Relaxed structures: amorphous La47Ta33Hf14Al6 oxide

A learned potential made each cell by melting and quenching, and DFT then relaxed it at 0 K.

A cell of the glass, with its volume free (Al2Hf5La16O67Ta12), relaxed in r2SCAN+rVV10:
102
Lattice="11.4985 0 0 0 11.4985 0 0 0 11.4985" pbc="T T T"
Ta 8.633 10.96 0.112
O 4.08 7.329 0.247
O 1.733 4.974 0.263
O 10.389 9.866 0.31
O 4.656 2.008 0.472
O 8.957 2.882 0.897
Al 4.941 5.97 1.034
Hf 0.466 6.308 1.171
O 10.246 7.39 1.249
O 5.372 9.517 1.153
La 8.684 5.447 1.34
O 7.89 9.455 1.311
La 3.058 3.261 1.412
O 6.488 6.814 1.365
O 1.821 1.23 1.509
La 3.035 9.006 1.55
La 5.444 0.355 1.719
O 9.346 0.302 1.785
O 0.872 10.271 2.23
O 1.758 7.163 2.357
O 4.5 5.058 2.473
O 10.901 5.13 2.525
Ta 6.469 8.511 2.511
Ta 8.981 2.135 2.595
La 10.126 9.405 2.642
Al 1.814 0.112 2.846
O 7.154 1.372 3.125
O 10.776 2.505 3.082
O 3.496 10.979 3.116
O 8.208 3.867 3.164
O 4.355 2.272 3.309
O 4.767 8.006 3.273
O 1.905 3.873 3.452
O 7.977 7.788 3.532
O 6.441 10.106 3.664
Ta 0.148 4.072 3.922
La 6.07 3.851 4.101
La 2.937 6.105 4.162
O 1.774 0.875 4.423
O 8.903 10.186 4.487
O 9.215 1.216 4.69
Ta 3.62 1.275 4.691
Hf 7.382 0.129 4.802
O 0.573 5.605 4.99
O 5.157 0.297 5.187
La 4.73 9.469 5.348
O 4.68 5.264 5.395
Hf 8.096 8.563 5.45
O 2.899 7.992 5.565
O 10.985 3.265 5.651
O 6.974 2.026 5.985
O 7.252 4.794 5.987
O 6.304 7.717 5.956
O 3.457 2.447 6.102
Ta 10.273 1.566 6.198
O 9.491 7.541 6.212
O 7.119 10.305 6.404
O 0.442 0.872 6.81
O 0.797 9.287 6.849
Hf 5.635 6.073 6.917
La 10.831 5.843 7.022
O 9.787 11.209 7.202
Ta 7.378 3.365 7.261
O 3.403 10.081 7.306
Ta 2.412 8.204 7.401
O 9.181 2.263 7.495
O 4.025 6.929 7.782
La 2.088 2.165 7.912
O 1.339 6.75 7.947
Ta 0.004 10.591 7.879
O 5.781 4.225 7.986
O 8.739 4.611 8.17
La 7.554 11.317 8.484
O 0.024 3.922 8.575
O 6.735 6.841 8.739
O 7.154 2.184 8.929
O 3.85 1.044 8.979
O 9.937 6.877 9.026
O 1.416 11.423 8.962
O 2.806 8.707 9.272
O 10.972 9.554 9.301
Ta 3.553 10.646 9.254
Ta 8.249 6.019 9.444
O 5.395 10.222 9.363
O 2.532 3.804 9.593
La 5.17 2.945 10
La 2.988 6.343 9.967
La 9.258 2.802 10.077
O 8.213 9.729 10.073
O 9.599 0.526 10.301
Ta 0.677 4.009 10.329
O 7.759 4.654 10.684
Hf 10.331 8.138 10.664
La 6.303 8.491 10.722
O 0.3 2.29 10.794
O 8.414 7.203 10.977
O 0.719 7.459 11.006
O 10.672 4.941 11.137
O 2.97 10.597 11.099
O 4.667 4.865 11.198
O 7.038 0.398 11.382
La 0.663 11.485 11.381

A cell of the glass, with its volume free (Al2Hf5La17O66Ta11), relaxed in r2SCAN+rVV10:
101
Lattice="11.3806 0 0 0 11.3806 0 0 0 11.3806" pbc="T T T"
O 5.577 3.113 0.01
O 9.545 8.591 0.313
O 0.397 0.938 0.355
La 10.831 3.257 0.441
O 8.796 4.379 0.389
La 5.702 0.83 0.677
O 4.873 7.609 0.819
La 3.214 9.376 0.834
O 3.164 1.306 1.06
La 3.503 3.718 1.083
Hf 6.949 4.19 1.074
La 0.879 6.725 1.649
O 7.2 2.268 1.946
O 9.488 10.859 1.859
Ta 9.662 8.946 2.192
O 1.43 4.247 2.345
O 5.145 4.685 2.321
O 4.688 10.679 2.319
O 10.107 2.197 2.357
O 0.167 8.917 2.368
O 10.088 6.736 2.535
O 2.202 10.596 2.631
Al 3.261 0.652 2.707
O 2.881 7.592 2.684
O 7.918 8.017 2.839
La 0.188 0.303 2.894
O 7.513 5.137 2.903
Hf 8.511 1.222 3.095
La 5.085 6.967 3.207
O 4.723 1.481 3.431
Ta 8.795 6.132 3.748
O 7.314 10.952 3.654
O 2.138 1.639 3.807
O 9.682 9.515 4.128
Ta 1.571 4.197 4.237
Hf 5.337 10.969 4.225
La 5.796 3.337 4.376
O 7.976 2.594 4.526
O 1 5.91 4.494
O 9.889 0.887 4.639
La 1.791 8.768 4.568
Hf 7.794 9.11 4.632
O 5.724 8.979 4.734
O 9.578 4.826 4.833
O 3.331 4.364 4.858
O 5.715 5.741 5.096
O 3.556 10.719 5.209
O 0.93 10.97 5.204
Al 2.34 0.636 5.328
O 8.303 7.175 5.324
O 0.365 3.338 5.445
Hf 9.682 2.682 5.605
O 3.389 7.097 5.84
O 5.968 0.652 5.919
O 0.011 8.361 5.967
O 8.039 10.097 6.366
Ta 4.227 5.454 6.457
La 10.517 10.457 6.519
O 2.513 1.843 6.585
O 5.541 3.887 6.746
La 10.965 6.311 6.774
O 8.486 1.432 7.011
O 10.906 1.567 7.008
La 7.434 5.651 7.127
Ta 7.096 0.117 7.303
O 9.108 3.802 7.264
La 4.304 8.766 7.303
Ta 1.002 2.556 7.472
O 3.168 4.587 7.791
O 5.277 6.463 7.771
O 2.268 9.567 7.756
O 0.513 4.283 8.075
O 5.797 10.337 8.23
O 9.191 6.525 8.311
O 0.935 7.28 8.475
Ta 8.332 2.654 8.639
O 6.716 1.53 8.761
O 8.24 10.636 8.894
O 1.143 1.502 9.018
La 4.905 3.232 8.992
O 11.089 9.806 9.044
O 7.269 4.12 9.096
Ta 1.365 8.992 9.3
O 3.867 7.951 9.573
La 1.783 5.542 9.669
O 3.844 1.415 9.937
O 6.784 8.018 9.909
Ta 6.707 9.903 9.947
O 9.48 2.085 9.984
O 2.054 10.576 10.431
Ta 5.15 6.884 10.547
Ta 2.103 1.173 10.647
O 4.029 5.303 10.579
La 9.015 6.455 10.601
La 9.881 11.043 10.714
O 5.094 10.278 10.818
O 1.844 3.204 10.885
O 1.575 7.953 11.024
O 11.32 5.555 11.206
O 6.667 5.824 11.236
O 7.557 10.9 11.337

A cell of the glass, with its volume free (Al2Hf5La16O67Ta12), relaxed in r2SCAN+rVV10:
102
Lattice="11.3796 0 0 0 11.3796 0 0 0 11.3796" pbc="T T T"
O 10.067 4.733 0.022
O 5.494 10.348 0.131
O 8.947 1.805 0.268
O 6.483 3.171 0.316
O 2.104 4.834 0.288
O 6.564 7.369 0.476
O 1.513 7.898 0.691
O 10.227 10.289 0.72
Al 5.147 6.416 0.92
Hf 10.751 8.283 1.166
Ta 10.223 3.241 1.302
O 9.018 7.282 1.374
O 7.812 9.688 1.476
Ta 9.054 0.101 1.733
O 3.707 6.96 1.655
O 7.201 0.761 1.788
O 3.975 2.683 1.767
O 1.848 0.557 1.937
Hf 1.992 5.941 1.896
Al 7.423 7.98 1.946
O 10.506 1.399 2.117
O 8.581 4.039 2.052
La 2.899 9.431 2.075
O 5.843 5.376 2.162
Ta 6.072 10.544 2.17
O 4.385 11.367 2.318
O 0.142 6.775 2.373
O 5.503 8.726 2.451
O 11.287 4.11 2.612
La 6.362 3.084 2.698
O 0.574 9.402 2.745
Ta 3.238 1.466 2.963
O 2.526 4.91 3.484
La 9.419 5.885 3.509
O 9.387 10.921 3.453
O 7.439 7.333 3.583
O 2.467 7.74 3.719
La 4.974 6.796 3.984
O 10.036 8.146 4.011
O 6.611 10.64 4.009
La 0.192 0.471 4.105
Ta 0.571 7.989 4.118
O 1.955 2.297 4.153
O 2.701 11.065 4.237
O 4.721 1.966 4.259
O 7.863 2.049 4.308
Hf 0.946 4.04 4.505
O 0.274 6.089 4.835
O 10.76 2.761 4.996
La 8.316 9.132 5.178
O 8.731 4.881 5.522
O 5.281 5.19 5.545
Hf 8.851 2.908 5.726
La 6.371 0.856 5.783
O 0.886 8.8 5.801
O 4.45 9.708 5.82
O 6.328 7.766 6.09
Ta 3.066 11.079 6.12
La 3.999 3.502 6.24
O 1.239 0.337 6.3
O 1.815 4.329 6.307
O 10.135 10.377 6.504
O 6.864 3.133 6.603
O 4.11 1.051 6.844
La 1.259 6.526 6.964
O 9.101 7.481 6.952
O 7.582 10.61 6.962
La 7.129 5.461 7.078
O 9.067 1.555 7.237
Ta 5.033 8.495 7.19
O 3.56 7.268 7.319
Hf 0.493 10.225 7.477
O 2.631 10.106 7.744
Ta 9.056 11.232 8.038
O 10.828 5.875 8.36
O 3.941 4.55 8.525
O 0.467 8.423 8.481
O 5.543 9.704 8.528
O 5.721 7.04 8.591
Ta 9.777 7.512 8.674
O 10.944 11.367 8.841
O 9.138 9.346 8.993
Ta 4.053 6.325 9.208
O 1.996 6.357 9.314
O 7.875 3.567 9.445
O 7.986 0.301 9.623
O 8.302 6.786 9.551
La 4.015 11.103 9.742
O 5.569 1.625 9.785
La 0.482 4.538 9.998
O 3.56 8.046 10.139
Ta 1.584 8.176 10.179
O 2.625 1.482 10.26
La 7.085 9.137 10.253
Ta 7.35 2.07 10.357
O 1.857 10.021 10.506
O 10.958 7.668 10.623
O 4.877 5.57 10.789
La 4.035 3.202 10.864
La 0.589 0.557 11.142
La 7.838 5.275 11.323
O 0.189 2.736 11.375

A cell of the glass, with its volume free (Al2Hf5La17O66Ta11), relaxed in r2SCAN+rVV10:
101
Lattice="11.3144 0 0 0 11.3144 0 0 0 11.3144" pbc="T T T"
O 0.282 2.348 0.012
La 1.634 0.221 0.061
O 4.735 6.808 0.225
Ta 5.041 4.933 0.408
O 5.543 2.815 0.509
Ta 10.992 6.702 0.482
O 9.081 6.598 0.622
O 7.442 8.999 0.61
O 1.708 6.571 0.734
O 2.94 9.405 0.788
Hf 9.857 1.565 0.867
La 1.522 4.152 1.165
O 6.679 5.239 1.231
La 5.225 9.636 1.417
O 8.621 11.284 1.437
O 11.105 8.347 1.603
O 2.729 1.535 1.727
O 3.878 4.174 1.848
O 5.366 0.526 1.896
O 0.089 0.509 2.032
Ta 4.526 2.254 1.994
O 11.008 5.429 2.066
O 8.894 2.631 2.214
La 8.677 4.99 2.507
La 1.893 8.179 2.566
La 9.427 9.358 2.865
O 1.189 2.944 3.202
O 7.065 9.765 3.24
La 7.313 0.945 3.339
Ta 1.389 1.011 3.354
O 2.068 10.451 3.383
O 5.472 2.627 3.569
O 5.4 6.623 3.555
O 8.227 7.3 3.608
O 4.584 9.172 3.681
O 2.467 6.02 3.76
O 3.116 1.082 4.424
Hf 6.55 8.212 4.364
O 9.247 11.199 4.369
O 11.081 8.668 4.631
O 9.809 4.614 4.715
Ta 4.026 6.484 4.768
O 0.271 1.046 4.946
La 0.828 4.452 4.904
Hf 3.616 10.424 4.947
O 2.762 8.19 5.133
O 5.548 0.128 5.196
O 8.239 2.154 5.327
La 9.444 6.899 5.587
O 4.221 4.894 5.697
La 4.456 2.445 5.797
O 7.495 5.207 5.771
Ta 9.631 0.831 5.938
O 0.595 6.589 6.009
Ta 1.124 8.519 5.986
O 7.726 8.701 5.951
O 1.953 2.82 6.134
O 5.213 7.521 6.059
O 1.725 10.427 6.073
Ta 8.692 3.847 6.313
Ta 1.347 1.115 6.732
O 10.329 2.545 6.71
O 4.337 9.886 6.923
Hf 6.465 10.799 6.878
O 8.368 0.044 7.124
O 3.195 0.841 7.114
O 10.967 0.123 7.228
O 9.849 4.954 7.443
O 9.93 8.217 7.467
La 5.852 5.405 7.617
O 7.548 3.378 7.781
Al 4.929 8.44 7.806
O 1.39 8.288 7.851
Al 8.145 8.424 7.865
O 5.63 0.76 8.088
O 4.376 3.371 8.091
O 6.535 9.181 8.057
La 0.193 6.276 8.414
O 7.639 6.801 8.376
O 1.527 4.336 8.54
O 4.326 6.966 8.518
O 1.237 1.78 8.589
Hf 3.806 11.073 8.752
La 10.975 9.787 8.916
Ta 2.848 3.106 9.097
La 10.576 3.1 9.204
O 1.997 10.387 9.427
O 8.651 9.178 9.513
O 4.515 9.392 9.517
La 6.588 2.33 9.712
O 3.463 1.368 10.003
O 5.984 4.799 10.012
O 0.128 7.823 10.239
La 2.857 7.887 10.228
O 6.826 0.062 10.486
O 11.052 5.149 10.545
O 8.861 2.31 10.567
O 3.275 4.122 10.618
La 7.242 6.963 10.648
O 10.161 11.13 10.735
Ta 8.27 10.407 10.959

A cell of the glass, with its volume free (Al2Hf5La16O67Ta12), relaxed in r2SCAN+rVV10:
102
Lattice="11.551 0 0 0 11.551 0 0 0 11.551" pbc="T T T"
O 3.339 8.383 0.048
O 5.741 5.613 0.06
O 1.702 1.803 0.195
La 0.09 6.513 0.258
La 5.301 10.002 0.321
O 7.524 2.013 0.396
O 7.516 9.059 0.551
O 4.153 0.583 0.823
La 2.655 3.852 0.759
La 0.02 0.194 0.871
O 8.35 4.671 1.049
Ta 8.986 2.915 1.135
O 9.573 10.657 1.136
O 3.902 6.442 1.466
O 5.041 3.574 1.607
O 0.649 4.724 1.632
O 1.17 7.964 1.64
O 10.797 2.366 1.686
O 9.661 6.976 1.656
Al 2.928 7.925 1.947
O 7.012 6.873 2.141
Hf 5.543 5.388 2.272
O 4.121 9.266 2.438
O 6.405 10.672 2.483
La 8.623 9.178 2.719
La 6.174 1.65 2.792
O 8.385 2.221 2.822
Ta 8.553 5.84 2.944
O 0.958 11.452 2.937
O 1.991 2.835 2.976
La 2.969 0.602 3.128
Ta 0.114 3.525 3.186
O 9.926 4.455 3.351
O 7.074 4.684 3.494
O 2.577 7.511 3.697
O 10.626 9.38 3.685
La 0.195 7.449 3.798
Ta 5.409 9.715 3.847
O 4.258 5.377 4.016
O 4.206 2.433 4.268
O 9.073 6.956 4.292
O 11.127 2.208 4.447
O 1.028 4.769 4.416
Hf 2.926 3.949 4.554
O 4.568 11.125 4.561
Al 3.843 6.974 4.718
O 5.208 8.03 4.796
O 7.235 9.678 4.766
O 6.796 1.691 5.008
La 11.391 11.134 5.009
La 8.837 2.671 5.051
O 9.086 0.206 5.317
O 0.949 8.848 5.704
O 2.058 0.328 5.842
Ta 8.096 10.462 6.272
La 5.324 2.613 6.437
O 7.231 4.139 6.408
O 3.325 6.906 6.418
O 3.211 3.869 6.489
O 9.445 9.346 6.715
O 3.624 9.577 6.91
Ta 2.066 8.307 7.062
O 4.565 0.541 7.271
O 11.107 0.251 7.426
Ta 2.831 11.361 7.41
O 6.526 10.083 7.466
O 9.807 5.373 7.598
Ta 7.94 5.288 7.663
O 7.442 7.051 7.666
O 0.926 6.95 7.764
La 5.309 8.049 7.813
O 8.21 0.292 7.868
O 9.802 2.795 8.097
La 10.318 7.818 8.345
O 1.586 9.871 8.268
La 2.489 5.184 8.368
Ta 9.869 0.935 8.493
Hf 6.039 0.105 8.724
O 6.215 2.063 8.713
O 2.302 0.936 8.873
O 3.158 7.83 9.011
O 4.666 5.646 9.187
O 0.505 4.287 9.447
Ta 10.243 4.255 9.412
O 7.768 4.656 9.398
O 4.348 11.058 9.788
O 8.965 8.7 9.904
O 10.079 0.138 10.185
O 9.935 6.012 10.162
O 0.285 8.287 10.25
Hf 2.002 9.122 10.175
O 5.641 7.986 10.279
O 6.945 11.178 10.448
O 3.82 2.693 10.463
La 6.075 3.365 10.644
Ta 3.052 0.932 10.717
O 9.841 3.123 10.838
O 2.529 5.741 10.805
Ta 4.277 6.681 10.83
Hf 8.638 10.306 10.971
O 1.882 10.854 11.138
La 7.817 6.909 11.242

A cell of the glass, with its volume free (Al3Hf4La16O64Ta11), relaxed in r2SCAN+rVV10:
98
Lattice="11.268 0 0 0 11.268 0 0 0 11.268" pbc="T T T"
O 4.982 0.441 -0.001
O 2.506 2.361 0.089
O 8.189 5.223 0.095
O 2.794 5.261 0.136
La 4.151 7.476 0.058
O 8.725 11.028 0.119
O 0.11 5.558 0.213
Ta 7.305 6.968 0.313
La 6.512 3.457 0.416
O 2.276 10.96 0.405
O 6.193 8.467 0.929
O 10.944 9.09 1.186
Ta 3.605 1.122 1.278
Ta 1.545 9.404 1.257
Al 9.848 10.453 1.342
O 5.536 5.734 1.366
O 10.991 0.525 1.666
Ta 10.48 2.396 1.715
O 4.593 2.727 1.675
La 6.726 10.606 1.708
O 2.967 8.33 1.925
O 7.244 1.649 2.017
O 9.003 3.58 1.966
La 10.033 5.846 2.124
La 2.602 4.316 2.253
O 7.815 6.715 2.309
O 0.415 3.554 2.463
O 4.555 0.06 2.665
O 8.773 10.091 2.661
O 2.585 1.8 2.849
O 1.559 10.169 2.981
Hf 6.129 5.877 3.237
O 6.732 3.957 3.418
Ta 7.994 2.466 3.546
O 9.777 1.738 3.585
O 1.905 5.756 3.998
O 10.389 6.935 4.024
La 3.535 9.458 4.037
O 4.349 4.756 4.059
O 4.82 7.296 4.126
La 0.814 0.8 4.19
La 4.696 2.299 4.233
La 9.125 8.829 4.512
O 6.994 1.374 4.694
O 6.829 9.392 4.788
O 7.212 6.555 4.989
Ta 3.379 6.135 5.137
O 8.72 3.702 5.197
O 11.123 10.019 5.18
O 2.694 11.129 5.446
O 2.429 7.811 5.545
O 2.364 2.409 5.894
Ta 6.027 8.009 5.908
La 0.287 6.575 5.961
O 11.25 4.177 6.221
Ta 8.074 5.178 6.242
O 10.941 1.094 6.275
O 4.856 1.447 6.328
O 4.768 9.436 6.279
O 2.686 5.126 6.633
O 9.254 6.684 6.649
O 4.616 6.844 6.635
La 6.709 11.214 6.672
Hf 9.802 2.659 6.823
O 6.387 4.726 6.79
O 9.066 9.929 6.869
Ta 3.13 0.912 7.005
Ta 10.943 10.476 7.022
Hf 1.519 3.593 7.349
O 7.027 8.085 7.438
O 0.171 8.675 7.549
O 8.387 1.421 7.578
O 8.843 4.306 7.775
O 1.544 10.972 7.816
La 3.014 8.87 7.887
O 4.195 11.226 8.306
O 2.525 2.113 8.449
O 11.073 2.751 8.405
La 4.934 5.4 8.448
La 9.223 8.13 8.53
O 11.18 6.314 8.895
O 10.291 11.112 8.951
O 2.99 6.833 9.124
O 6.796 10.967 9.178
O 1.85 4.431 9.259
Hf 8.48 0.698 9.578
Al 5.109 10.774 9.74
O 4.387 9.195 9.827
La 0.941 1.022 9.872
La 9.812 4.303 9.92
O 4.732 3.715 10.017
Ta 1.324 6.261 10.139
O 6.139 6.57 10.104
O 8.101 2.499 10.25
Al 3.04 3.736 10.399
O 8.713 7.863 10.802
O 1.597 8.007 10.97
O 10.767 2.505 11.132
